Relaxed structures from a DFT study of cyclo[CH2CH2CHCHCH] adsorbed on Ni/Si-terminated NiSi(010) (axes b < a < c)

They can include metastable forms and reference structures, such as a clean host or a free molecule. Learned potentials proposed many of the starting structures, and made any amorphous part.

A slab (C5H7Ni40Si40), relaxed in rev-vdW-DF2 with the first 32 atoms held:
92
Lattice="11.2008 0 0 -5.6004 10.3126 0 0 0 22.5" pbc="T T F"
Ni 1.742 0.04 6
Ni 7.342 0.04 6
Si -0.473 0.931 6
Si 5.128 0.931 6
Ni 1.058 2.618 6
Ni 6.659 2.618 6
Si 3.273 3.509 6
Si 8.873 3.509 6
Ni 1.742 5.196 6
Ni 7.343 5.196 6
Si -0.473 6.087 6
Si 5.128 6.087 6
Ni 1.058 7.774 6
Ni 6.659 7.774 6
Si -2.328 8.666 6
Si 3.273 8.666 6
Si 2.328 1.647 7.682
Si 7.928 1.647 7.682
Ni -1.058 2.538 7.682
Ni 4.542 2.538 7.682
Si 0.473 4.225 7.682
Si 6.073 4.225 7.682
Ni -1.742 5.117 7.682
Ni 3.858 5.117 7.682
Si -3.273 6.803 7.682
Si 2.328 6.803 7.682
Ni -1.058 7.695 7.682
Ni 4.542 7.695 7.682
Si 0.473 9.382 7.682
Si 6.073 9.382 7.682
Ni -1.742 10.273 7.682
Ni 3.858 10.273 7.682
Si 5.127 0.938 9.342
Ni 1.046 2.625 9.342
Ni 6.653 2.624 9.341
Si 3.254 3.527 9.341
Si 8.848 3.524 9.331
Si -0.442 6.108 9.337
Ni 6.637 7.786 9.346
Si -2.357 8.68 9.325
Ni 1.729 0.046 9.361
Ni 7.357 0.036 9.361
Si -0.47 0.9 9.367
Ni 1.758 5.218 9.361
Ni 7.331 5.217 9.385
Si 5.123 6.084 9.357
Ni 1.088 7.792 9.404
Si 3.293 8.666 9.368
Si 2.306 1.64 11.03
Si 7.965 1.628 11.009
Ni -1.062 2.539 10.963
Ni 4.508 2.539 10.991
Si 0.449 4.234 11.011
Si 6.046 4.197 11.024
Ni -1.719 5.143 10.971
Si -3.277 6.859 11.043
Ni -1.093 7.72 10.98
Si 0.41 9.425 11.004
Ni -1.757 10.288 11.019
Ni 3.884 5.112 11.071
Si 2.385 6.803 11.094
Ni 4.536 7.657 11.055
Si 6.087 9.324 11.083
Ni 3.89 10.235 11.1
Ni 7.409 5.196 12.449
Ni 7.282 0.099 12.533
Ni 6.681 2.631 12.535
Ni 1.021 7.855 12.48
Ni 1.737 0.094 12.598
Si -0.395 0.948 12.64
Ni 1.027 2.669 12.566
Si 3.15 3.463 12.624
Si 8.832 3.467 12.625
Ni 1.697 5.223 12.578
Si -0.412 6.104 12.603
Si 5.155 0.946 12.678
Ni 6.639 7.791 12.719
Si -2.429 8.648 12.65
Si 3.181 8.69 12.748
Si 5.275 5.977 12.753
H 2.667 5.9 14.386
C 5.345 7.621 14.356
C 4.084 8.47 14.446
C 4.838 6.173 14.577
H 4.315 9.499 14.77
H 6.15 7.932 15.044
C 3.418 6.241 15.143
H 5.537 5.561 15.163
H 2.127 8.018 15.401
C 3.189 7.727 15.462
H 3.279 5.586 16.015
H 3.538 7.949 16.485

A slab (C5H7Ni40Si40), relaxed in rev-vdW-DF2 with the first 32 atoms held:
92
Lattice="11.2008 0 0 -5.6004 10.3126 0 0 0 22.5" pbc="T T F"
Ni 1.742 0.04 6
Ni 7.342 0.04 6
Si -0.473 0.931 6
Si 5.128 0.931 6
Ni 1.058 2.618 6
Ni 6.659 2.618 6
Si 3.273 3.509 6
Si 8.873 3.509 6
Ni 1.742 5.196 6
Ni 7.343 5.196 6
Si -0.473 6.087 6
Si 5.128 6.087 6
Ni 1.058 7.774 6
Ni 6.659 7.774 6
Si -2.328 8.666 6
Si 3.273 8.666 6
Si 2.328 1.647 7.682
Si 7.928 1.647 7.682
Ni -1.058 2.538 7.682
Ni 4.542 2.538 7.682
Si 0.473 4.225 7.682
Si 6.073 4.225 7.682
Ni -1.742 5.117 7.682
Ni 3.858 5.117 7.682
Si -3.273 6.803 7.682
Si 2.328 6.803 7.682
Ni -1.058 7.695 7.682
Ni 4.542 7.695 7.682
Si 0.473 9.382 7.682
Si 6.073 9.382 7.682
Ni -1.742 10.273 7.682
Ni 3.858 10.273 7.682
Ni 1.791 0.057 9.343
Si -0.395 0.995 9.268
Ni 6.625 2.631 9.343
Si 5.182 6.026 9.318
Ni 1.013 7.77 9.34
Si 3.172 8.656 9.259
Ni 7.301 0.066 9.351
Si 5.094 0.927 9.393
Ni 1.086 2.662 9.386
Si 3.292 3.485 9.377
Si 8.876 3.569 9.354
Ni 1.726 5.19 9.395
Ni 7.35 5.208 9.405
Si -0.512 6.077 9.401
Ni 6.699 7.77 9.363
Si -2.309 8.677 9.361
Ni 3.869 10.308 10.736
Ni 4.539 7.668 10.767
Si 5.984 9.423 10.899
Si 7.945 1.692 10.957
Ni -1.096 2.59 10.986
Ni 3.862 5.075 11.001
Si 2.404 6.821 10.972
Ni -1.079 7.712 11.049
Si 2.347 1.595 11.066
Ni 4.493 2.466 11.124
Si 6.04 4.12 11.081
Si 0.436 4.274 11.097
Si -3.29 6.813 11.132
Si 0.507 9.345 11.058
Ni -1.693 5.184 11.214
Ni -1.691 10.248 11.15
Ni 7.623 0.05 12.434
Ni 1.52 0.093 12.523
Ni 0.961 2.593 12.512
Ni 1.759 5.317 12.548
Ni 6.403 7.881 12.486
Si 10.55 0.864 12.621
Ni 6.629 2.463 12.606
Si 3.08 3.482 12.645
Ni 7.269 5.192 12.568
Si 5.139 6.035 12.617
Ni 1.409 7.907 12.589
Si -2.606 8.699 12.631
Si 3.641 8.716 12.62
Si 8.709 3.444 12.654
Si -0.296 6.382 12.834
Si 5.394 0.48 12.96
C -1.738 8.462 14.292
H 1.347 8.725 14.37
C -1.028 7.099 14.524
C -0.687 9.603 14.524
H -1.743 6.353 14.91
H -2.535 8.559 15.054
C 0.53 8.861 15.132
H -1.104 10.31 15.261
C 0.037 7.474 15.571
H 0.861 6.748 15.654
H 1.024 9.431 15.934
H -0.45 7.548 16.56

A slab (C5H7Ni40Si40), relaxed in rev-vdW-DF2 with the first 32 atoms held:
92
Lattice="11.2008 0 0 -5.6004 10.3126 0 0 0 22.5" pbc="T T F"
Ni 1.742 0.04 6
Ni 7.342 0.04 6
Si -0.473 0.931 6
Si 5.128 0.931 6
Ni 1.058 2.618 6
Ni 6.659 2.618 6
Si 3.273 3.509 6
Si 8.873 3.509 6
Ni 1.742 5.196 6
Ni 7.343 5.196 6
Si -0.473 6.087 6
Si 5.128 6.087 6
Ni 1.058 7.774 6
Ni 6.659 7.774 6
Si -2.328 8.666 6
Si 3.273 8.666 6
Si 2.328 1.647 7.682
Si 7.928 1.647 7.682
Ni -1.058 2.538 7.682
Ni 4.542 2.538 7.682
Si 0.473 4.225 7.682
Si 6.073 4.225 7.682
Ni -1.742 5.117 7.682
Ni 3.858 5.117 7.682
Si -3.273 6.803 7.682
Si 2.328 6.803 7.682
Ni -1.058 7.695 7.682
Ni 4.542 7.695 7.682
Si 0.473 9.382 7.682
Si 6.073 9.382 7.682
Ni -1.742 10.273 7.682
Ni 3.858 10.273 7.682
Si -0.454 0.945 9.328
Ni 6.641 2.619 9.347
Si 3.247 3.525 9.338
Si 8.856 3.524 9.34
Si -0.464 6.083 9.345
Si 5.152 6.096 9.337
Ni 1.043 7.789 9.343
Si 3.24 8.676 9.318
Ni 1.762 0.045 9.358
Ni 7.327 0.049 9.36
Si 5.118 0.902 9.378
Ni 1.059 2.636 9.358
Ni 1.728 5.218 9.395
Ni 7.349 5.212 9.366
Ni 6.684 7.791 9.388
Si -2.319 8.676 9.352
Ni 4.532 7.718 10.946
Si 2.348 1.612 11.038
Si 7.935 1.645 11.014
Ni -1.078 2.536 10.99
Ni 4.518 2.538 10.99
Si 6.027 4.223 11.009
Ni -1.722 5.124 11.034
Ni 3.856 5.149 10.997
Ni -1.061 7.667 11.006
Si 6.037 9.421 11.005
Ni 3.866 10.288 10.983
Si 0.426 4.228 11.061
Si -3.22 6.817 11.075
Si 2.332 6.869 11.052
Si 0.485 9.321 11.08
Ni -1.713 10.223 11.12
Ni 1.052 2.629 12.546
Ni 6.647 2.659 12.547
Ni 1.744 5.242 12.508
Ni 7.297 5.218 12.531
Ni 6.625 7.847 12.496
Ni 1.711 0.054 12.569
Ni 7.371 0.092 12.56
Si 5.216 0.954 12.629
Si 3.175 3.501 12.616
Si 8.761 3.481 12.603
Si 5.191 6.111 12.603
Si 3.258 8.669 12.633
Si -0.427 0.905 12.669
Si -0.385 6.13 12.735
Ni 1.112 7.871 12.749
Si -2.392 8.612 12.773
C -1.445 7.974 14.324
C -1.321 6.433 14.393
C 0.042 8.344 14.422
H -2.277 5.896 14.488
H 0.215 9.411 14.618
H -2.003 8.343 15.215
H 1.646 7.159 15.392
H 0.193 5.25 15.491
C 0.592 7.438 15.544
C -0.351 6.204 15.571
H -0.92 6.174 16.515
H 0.551 7.98 16.506

A slab (C5H7Ni40Si40), relaxed in rev-vdW-DF2 with the first 32 atoms held:
92
Lattice="11.2008 0 0 -5.6004 10.3126 0 0 0 22.5" pbc="T T F"
Ni 1.742 0.04 6
Ni 7.342 0.04 6
Si -0.473 0.931 6
Si 5.128 0.931 6
Ni 1.058 2.618 6
Ni 6.659 2.618 6
Si 3.273 3.509 6
Si 8.873 3.509 6
Ni 1.742 5.196 6
Ni 7.343 5.196 6
Si -0.473 6.087 6
Si 5.128 6.087 6
Ni 1.058 7.774 6
Ni 6.659 7.774 6
Si -2.328 8.666 6
Si 3.273 8.666 6
Si 2.328 1.647 7.682
Si 7.928 1.647 7.682
Ni -1.058 2.538 7.682
Ni 4.542 2.538 7.682
Si 0.473 4.225 7.682
Si 6.073 4.225 7.682
Ni -1.742 5.117 7.682
Ni 3.858 5.117 7.682
Si -3.273 6.803 7.682
Si 2.328 6.803 7.682
Ni -1.058 7.695 7.682
Ni 4.542 7.695 7.682
Si 0.473 9.382 7.682
Si 6.073 9.382 7.682
Ni -1.742 10.273 7.682
Ni 3.858 10.273 7.682
Ni 7.387 0.033 9.338
Si 5.226 0.922 9.263
Ni 1.014 2.638 9.342
Si 3.2 3.566 9.271
Ni 7.375 5.208 9.349
Si -2.37 8.609 9.328
Ni 1.709 0.029 9.365
Si -0.483 0.938 9.357
Ni 6.703 2.648 9.353
Si 8.908 3.516 9.386
Ni 1.717 5.235 9.376
Si -0.496 6.064 9.383
Si 5.124 6.15 9.357
Ni 1.071 7.771 9.391
Ni 6.656 7.788 9.401
Si 3.31 8.651 9.402
Ni 4.535 2.571 10.751
Ni -1.739 10.258 10.791
Si 2.414 1.689 10.904
Si 6.048 4.271 10.962
Ni 3.89 5.162 10.985
Ni -1.062 7.648 11.017
Si 0.388 9.399 10.964
Ni 3.877 10.287 11.044
Si 7.909 1.619 11.055
Ni -1.094 2.516 11.115
Si 0.46 4.182 11.062
Si -3.237 6.711 11.081
Si 2.357 6.839 11.082
Si 6.078 9.384 11.119
Ni -1.695 5.044 11.155
Ni 4.487 7.754 11.223
Ni 6.425 2.636 12.442
Ni 1.961 0.135 12.473
Ni 1.268 2.672 12.517
Ni 1.841 5.171 12.525
Ni 1.056 7.898 12.531
Ni 7.007 0.171 12.563
Si -0.217 0.964 12.621
Si 4.796 1.009 12.623
Si 3.44 3.433 12.639
Ni 7.351 5.072 12.598
Ni 6.72 7.776 12.567
Si -2.349 8.62 12.632
Si 5.268 6.028 12.664
Si -0.27 6.07 12.653
Si 3.114 8.965 12.841
Si 8.648 3.139 12.906
C 10.109 0.83 14.293
H 7.005 0.122 14.468
C 9.277 2.134 14.51
C 3.588 9.908 14.524
H -0.286 0.806 15.048
H -1.272 2.881 14.999
C 7.892 0.194 15.152
H 4.079 9.212 15.221
H 7.244 2.281 15.409
C 8.162 1.674 15.478
H 1.961 9.931 16.03
H 8.538 1.76 16.512

A slab (C5H7Ni40Si40), relaxed in rev-vdW-DF2 with the first 32 atoms held:
92
Lattice="11.2008 0 0 -5.6004 10.3126 0 0 0 22.5" pbc="T T F"
Ni 1.742 0.04 6
Ni 7.342 0.04 6
Si -0.473 0.931 6
Si 5.128 0.931 6
Ni 1.058 2.618 6
Ni 6.659 2.618 6
Si 3.273 3.509 6
Si 8.873 3.509 6
Ni 1.742 5.196 6
Ni 7.343 5.196 6
Si -0.473 6.087 6
Si 5.128 6.087 6
Ni 1.058 7.774 6
Ni 6.659 7.774 6
Si -2.328 8.666 6
Si 3.273 8.666 6
Si 2.328 1.647 7.682
Si 7.928 1.647 7.682
Ni -1.058 2.538 7.682
Ni 4.542 2.538 7.682
Si 0.473 4.225 7.682
Si 6.073 4.225 7.682
Ni -1.742 5.117 7.682
Ni 3.858 5.117 7.682
Si -3.273 6.803 7.682
Si 2.328 6.803 7.682
Ni -1.058 7.695 7.682
Ni 4.542 7.695 7.682
Si 0.473 9.382 7.682
Si 6.073 9.382 7.682
Ni -1.742 10.273 7.682
Ni 3.858 10.273 7.682
Si 5.152 0.936 9.336
Si 3.261 3.514 9.339
Si 8.836 3.507 9.33
Si -0.448 6.097 9.323
Ni 1.073 7.789 9.338
Si -2.35 8.686 9.322
Ni 1.74 0.057 9.36
Ni 7.358 0.055 9.359
Si -0.468 0.927 9.353
Ni 1.067 2.623 9.39
Ni 6.648 2.637 9.358
Ni 1.751 5.203 9.36
Ni 7.321 5.203 9.386
Si 5.124 6.089 9.361
Ni 6.637 7.787 9.363
Si 3.292 8.667 9.377
Ni -1.087 2.53 10.986
Ni 4.527 2.534 11.003
Si 0.403 4.239 10.998
Ni -1.741 5.127 10.964
Ni 3.874 5.101 11.034
Si -3.237 6.834 10.999
Si 2.347 6.795 11.038
Ni -1.068 7.712 10.956
Si 0.486 9.356 11.007
Si 6.048 9.371 11.039
Ni -1.71 10.27 11.003
Ni 3.865 10.289 11.046
Si 2.38 1.645 11.068
Si 7.891 1.67 11.091
Si 6.047 4.198 11.094
Ni 4.523 7.674 11.108
Si 5.281 0.906 12.55
Ni 1.062 2.688 12.504
Ni 1.637 5.246 12.513
Ni 7.392 5.27 12.502
Ni 1.763 0.046 12.556
Ni 7.349 0.037 12.568
Si -0.355 0.936 12.631
Si 8.792 3.493 12.604
Ni 1.035 7.791 12.558
Ni 6.695 7.803 12.552
Si 3.204 3.569 12.703
Si -0.494 6.102 12.664
Si 5.207 6.057 12.742
Si -2.36 8.615 12.676
Si 3.186 8.636 12.693
Ni 6.606 2.725 12.815
C 4.212 3.882 14.321
C 4.462 5.41 14.406
C 5.598 3.266 14.528
H 3.527 5.973 14.586
H 7.338 4.611 14.908
H 5.527 2.299 15.046
H 3.545 3.589 15.159
C 6.395 4.297 15.383
C 5.465 5.516 15.567
H 6.018 6.469 15.581
H 6.682 3.854 16.351
H 4.912 5.438 16.519
